Relaxed structures: amorphous Si50K29B14P7 oxide

A learned potential made each cell by melting and quenching, and DFT then relaxed it at 0 K.

A cell of the glass, with its volume free (B6K11O62P3Si20), relaxed in r2SCAN+rVV10:
102
Lattice="11.3792 0 0 0 11.3792 0 0 0 11.3792" pbc="T T T"
O 3.277 5.17 0.08
Si 1.723 11.263 0.052
B 2.363 4.215 0.276
K 8.536 10.209 0.289
O 0.938 9.952 0.542
O 3.307 11.253 0.48
K 5.641 3.756 0.627
O 1.141 1.26 0.722
O 8.797 1.538 0.944
Si 4.505 10.228 0.94
P 7.631 6.918 1.267
O 2.259 3.561 1.481
O 7.149 8.312 1.498
O 10.779 8.409 1.549
O 6.729 5.778 1.597
O 3.9 8.998 1.765
B 0.393 9.493 1.838
Si 1.265 2.345 1.894
O 5.616 11.014 1.873
O 11.184 2.911 2.273
O 8.906 6.687 2.251
Si 8.377 1.647 2.432
O 11.059 10.632 2.483
O 6.766 1.948 2.609
O 1.386 8.906 2.71
O 4.221 1.645 2.807
Si 9.943 7.813 2.8
Si 5.635 0.867 2.92
Si 2.931 9.14 3.101
O 8.679 0.26 3.276
O 1.74 1.77 3.325
O 8.936 2.868 3.434
O 2.969 10.777 3.412
O 9.202 9.086 3.533
Si 9.867 10.575 3.556
Si 3.048 0.944 3.703
Si 10.503 3.086 3.744
O 10.822 7.127 3.966
K 6.249 8.862 3.97
K 7.015 4.856 4.065
O 10.882 4.533 4.268
O 3.478 8.347 4.333
O 5.755 0.317 4.46
O 11.013 2.068 4.921
Si 11.114 5.945 5.037
O 10.447 10.865 5.061
O 3.391 1.203 5.268
O 4.915 3.887 5.617
O 7.669 7.203 5.559
K 2.111 3.552 5.678
K 1.108 8.856 5.696
Si 4.859 0.679 5.79
O 1.097 6.078 5.777
Si 10.76 0.82 5.932
K 3.703 6.388 5.882
O 9.772 5.925 6.063
P 8.75 7.007 6.545
B 5.529 3.229 6.567
O 4.622 10.666 6.55
O 5.506 1.807 6.735
O 9.612 8.299 6.822
O 0.612 0.441 6.913
O 9.48 1.248 6.859
O 6.322 3.827 7.583
O 2.271 10.306 7.804
K 9.114 3.92 7.908
O 5.393 6.29 7.866
O 8.311 6.469 7.913
Si 3.86 10.154 7.896
O 4.301 8.614 8.074
O 1.607 3.495 8.169
O 8.809 10.417 8.176
Si 9.745 9.095 8.275
Si 9.304 0.579 8.353
O 11.314 9.535 8.416
Si 0.78 11.027 8.426
Si 5.872 4.928 8.68
Si 5.12 7.514 8.924
O 10.754 0.542 9.065
O 4.566 11.024 9.079
O 8.298 1.544 9.159
K 3.653 2.091 9.229
P 1.277 4.522 9.201
O 11.248 5.036 9.258
O 2.323 5.688 9.286
O 6.609 7.998 9.386
O 9.233 8.117 9.446
O 4.522 4.563 9.525
O 7.115 5.402 9.631
Si 7.892 6.965 9.583
B 7.002 1.349 9.744
O 1.614 0.049 9.828
O 6.168 2.284 10.048
B 5.556 10.729 9.992
O 6.759 11.342 9.979
B 3.625 5.609 10.093
O 4.214 6.916 10.115
O 1.508 3.774 10.648
K 0.481 7.514 10.57
K 10.337 2.718 10.84
O 5.271 9.803 10.969
O 8.304 6.814 11.221

A cell of the glass, with its volume free (B6K12O60P2Si20), relaxed in r2SCAN+rVV10:
100
Lattice="11.3336 0 0 0 11.3336 0 0 0 11.3336" pbc="T T T"
O 2.746 4.649 0.02
O 5.161 3.852 0.096
O 10.51 0.357 0.25
K 8.068 8.176 0.328
O 3.569 1.994 0.37
O 10.131 5.225 0.384
O 0.733 9.582 0.634
K 3.567 6.995 0.672
Si 3.565 3.558 1.021
K 4.314 10.331 1.003
O 1.054 7.085 1.141
B 8.38 3.007 1.398
O 6.376 5.884 1.358
Si 5.932 4.327 1.451
O 8.566 1.543 1.552
B 10.357 4.582 1.58
O 5.753 8.163 1.598
Si 9.795 0.536 1.718
Si 1.051 8.466 1.834
O 2.226 3.226 2.039
O 7.084 3.364 2.035
O 9.468 3.686 2.096
B 6.089 7.033 2.181
O 9.257 10.403 2.232
O 4.511 4.135 2.305
O 0.123 4.868 2.344
O 2.549 8.749 2.522
O 10.996 0.92 2.742
O 0.03 8.887 3.034
Si 1.266 4.003 3.073
Si 9.799 9.254 3.309
O 8.849 8.018 3.362
O 6.236 6.772 3.523
K 6.585 9.876 3.459
O 4.127 11.257 3.518
K 8.292 5.297 3.912
O 2.197 4.965 3.971
O 2.021 0.891 4.056
Si 0.486 1.355 4.061
O 0.534 2.964 4.114
Si 2.996 8.652 4.109
B 2.944 11.166 4.084
K 4.29 2.465 4.225
O 4.566 8.36 4.254
B 5.365 7.152 4.58
O 2.458 10.025 4.777
O 9.925 9.993 4.805
O 4.505 6.023 4.885
O 2.224 7.39 4.855
Si 2.929 5.921 5.028
O 11.062 0.698 5.381
B 10.693 10.73 5.639
K 11.113 7.514 5.728
O 6.214 7.531 5.797
O 7.301 3.856 5.997
O 5.926 10.215 6.072
O 6.145 1.647 6.29
O 2.67 5.249 6.493
Si 5.63 8.702 6.721
O 3.915 0.36 6.772
O 4.929 3.815 6.812
Si 5.528 0.236 6.88
O 2.649 2.609 6.914
P 6.375 3.139 6.916
O 10.998 10.14 6.871
O 4.067 8.446 7.081
O 11.328 3.918 7.326
Si 3.356 4.024 7.26
K 9.55 2.084 7.54
K 7.907 6.22 7.556
Si 2.853 1.186 7.656
O 1.424 0.468 7.789
O 10.502 6.259 7.971
O 1.825 9.169 8.137
Si 0.759 10.359 8.063
O 6.38 8.755 8.207
O 6.777 3.031 8.343
O 6.045 0.029 8.391
P 10.951 4.881 8.384
Si 3.318 8.556 8.549
O 3.286 4.291 8.845
O 3.489 1.336 9.148
O 9.861 4.182 9.3
O 4.202 9.722 9.344
Si 5.848 9.951 9.275
O 0.83 5.141 9.413
O 3.178 7.261 9.419
O 11.297 10.364 9.495
K 5.473 5.718 9.672
Si 2.079 4.27 9.943
O 1.532 2.738 10.104
O 8.044 5.911 10.137
K 0.364 7.531 10.098
Si 2.599 1.576 10.494
K 6.485 1.632 10.588
Si 8.971 4.74 10.629
O 6.542 10.111 10.658
O 1.82 0.238 10.887
Si 0.399 10.817 11.019
O 8.326 3.397 11.299

A cell of the glass, with its volume free (B5K12O61P3Si20), relaxed in r2SCAN+rVV10:
101
Lattice="11.7523 0 0 0 11.7523 0 0 0 11.7523" pbc="T T T"
K 8.419 5.633 0.24
O 8.706 0.71 0.321
P 8.442 2.169 0.349
O 6.89 2.422 0.577
O 1.75 2.662 0.695
B 0.91 1.475 0.808
O 4.293 1.928 0.842
O 11.177 10.733 0.887
O 5.948 11.655 1.025
B 11.645 5.053 1.137
K 4.112 6.439 1.087
O 11.241 1.991 1.183
Si 5.761 1.5 1.328
O 3.229 9.09 1.325
O 0.955 5.861 1.577
O 9.535 7.695 1.718
O 9.011 2.792 1.804
O 1.32 0.572 1.851
P 10.523 2.818 2.217
Si 0.319 11.097 2.22
O 11.091 4.244 2.255
K 8.73 10.502 2.259
B 0.904 6.736 2.639
O 1.12 9.809 2.712
Si 2.537 9.017 2.847
O 5.98 1.771 2.877
O 2.035 7.442 2.912
Si 9.967 7.377 3.197
O 10.998 11.501 3.34
O 11.528 6.875 3.377
K 5.949 8.742 3.506
O 4.649 6.561 3.624
O 10.609 2.301 3.658
O 9.036 6.216 3.928
O 3.461 9.453 4.028
Si 6.075 2.655 4.197
O 5.304 4.067 4.179
O 9.849 8.674 4.201
Si 10.641 0.797 4.535
O 7.617 2.943 4.636
Si 5.218 5.643 4.746
O 9.094 0.4 4.824
O 7.086 10.42 5.075
K 1.247 3.091 5.156
O 6.723 6.146 5.215
O 5.356 1.688 5.318
Si 8.322 6.195 5.386
O 11.661 0.948 5.7
K 2.205 7.511 5.659
Si 8.332 11.05 5.781
Si 10.016 8.586 5.85
K 4.678 10.709 6.138
Si 7.942 3.428 6.16
O 8.729 4.821 6.186
O 4.358 5.619 6.158
O 8.87 7.435 6.273
O 11.45 8.288 6.42
O 9.46 10.027 6.394
Si 5.166 2.452 6.734
O 3.74 3.172 6.767
O 1.828 4.984 6.838
O 6.458 3.46 6.892
O 8.85 2.345 6.951
Si 3.352 4.764 7.124
O 7.962 0.12 7.195
K 0.452 10.683 7.475
B 8.195 1.363 7.654
O 5.263 1.339 7.91
K 0.237 6.489 8.174
O 2.781 7.414 8.314
O 3.26 9.904 8.437
O 3.821 4.812 8.724
O 7.698 1.682 8.902
O 5.106 8.274 8.944
P 3.525 8.528 8.953
O 7.619 8.366 9.238
Si 6.118 1.695 9.256
B 8.666 7.617 9.305
O 9.69 6.968 9.523
O 5.672 3.171 9.753
K 8.569 10.965 9.808
Si 4.161 3.775 9.877
O 11.034 10.714 9.904
O 3.189 2.428 10.112
K 11.326 2.998 10.109
Si 6.188 8.235 10.181
O 5.882 0.499 10.287
O 3.304 8.429 10.562
O 6.221 9.726 10.927
O 8.92 3.091 11.057
O 6.256 7.04 11.169
Si 0.135 11.061 11.164
O 0.718 0.837 11.275
O 1.399 9.995 11.295
O 3.868 10.924 11.313
Si 5.459 11.094 11.315
O 3.834 4.258 11.441
K 11.29 7.862 11.573
Si 2.919 9.647 11.588
Si 3.176 2.739 11.748
O 11.161 5.058 11.695

A cell of the glass, with its volume free (B6K11O62P3Si20), relaxed in r2SCAN+rVV10:
102
Lattice="11.7923 0 0 0 11.7923 0 0 0 11.7923" pbc="T T T"
O 1.894 3.975 0.134
Si 0.53 4.736 0.214
K 1.676 1.165 0.251
O 10.662 8.058 0.45
O 5.305 2.933 0.505
O 11.106 3.687 0.776
O 0.432 6.158 0.949
P 4.733 1.502 1.006
B 1.339 9.313 1.16
O 6.902 10.325 1.32
K 7.962 7.896 1.413
O 6.072 0.805 1.482
O 1.634 10.546 1.718
Si 11.43 7.431 1.829
O 1.109 8.246 1.963
B 6.41 11.285 2.031
O 3.783 1.787 2.114
K 7.48 3.408 2.148
K 3.595 4.515 2.155
O 0.03 1.623 2.311
Si 11.271 3.154 2.275
O 10.681 6.301 2.845
O 6.155 5.323 2.938
O 10.631 8.735 2.878
O 0.508 4.17 3.053
O 9.901 3.117 3.186
O 4.774 7.533 3.29
Si 1.98 10.578 3.328
O 3.467 9.999 3.43
O 6.191 11.306 3.422
Si 0.097 0.836 3.743
O 10.876 11.344 3.74
O 1.639 0.299 3.892
Si 11.582 5.419 3.859
Si 5.929 6.494 3.93
Si 11.162 9.718 4.011
O 7.253 7.491 4.119
Si 4.095 8.695 4.175
O 0.976 9.661 4.205
O 0.854 6.475 4.427
Si 10.197 3.096 4.849
Si 6.289 10.524 4.792
O 11.406 1.899 4.892
B 7.896 8.347 4.925
O 7.734 9.734 4.944
O 10.787 4.638 5.053
O 2.947 8.021 5.059
O 5.237 9.336 5.105
O 3.064 5.349 5.205
Si 2.136 6.672 5.36
O 5.524 6.106 5.486
O 10.584 9.527 5.533
O 9.037 2.784 5.844
O 8.88 7.897 5.791
O 6.048 11.608 5.97
Si 4.418 5.083 6.157
K 9.538 0.255 6.252
B 9.631 8.946 6.288
O 4.808 3.591 6.353
K 3.143 1.609 6.464
K 8.927 5.479 6.88
O 1.671 6.883 6.893
O 9.385 9.457 7.533
O 3.935 5.721 7.639
Si 5.656 11.401 7.554
O 4.552 10.173 7.743
K 6.811 2.912 7.787
Si 2.703 6.638 8.105
O 7.063 10.713 8.09
O 11.196 5.71 8.151
O 5.98 7.862 8.247
O 11.689 11.61 8.185
O 5.225 0.923 8.258
Si 4.662 8.838 8.622
O 1.456 1.717 8.704
O 3.266 8.04 8.689
Si 8.395 10.067 8.653
B 0.509 0.9 8.957
O 7.883 5.172 9.219
O 1.769 5.873 9.226
O 9.193 11.362 9.268
P 0.19 5.98 9.351
Si 10.802 11.25 9.528
K 3.419 3.104 9.815
Si 6.591 8.119 9.761
O 8.004 8.936 9.752
O 0.008 7.441 9.875
O 5.308 9.094 10.148
O 11.49 0.767 10.235
O 10.902 9.803 10.198
K 9.635 3.139 10.371
O 11.64 4.998 10.485
P 7.341 5.364 10.603
O 7.118 2.385 10.743
O 6.755 6.864 10.744
O 6.002 4.531 10.789
K 6.441 11.607 10.779
Si 11.573 8.581 11.008
B 6.214 3.176 11.236
O 4.188 0.823 11.577
O 1.16 9.227 11.589
O 8.253 5.14 11.761
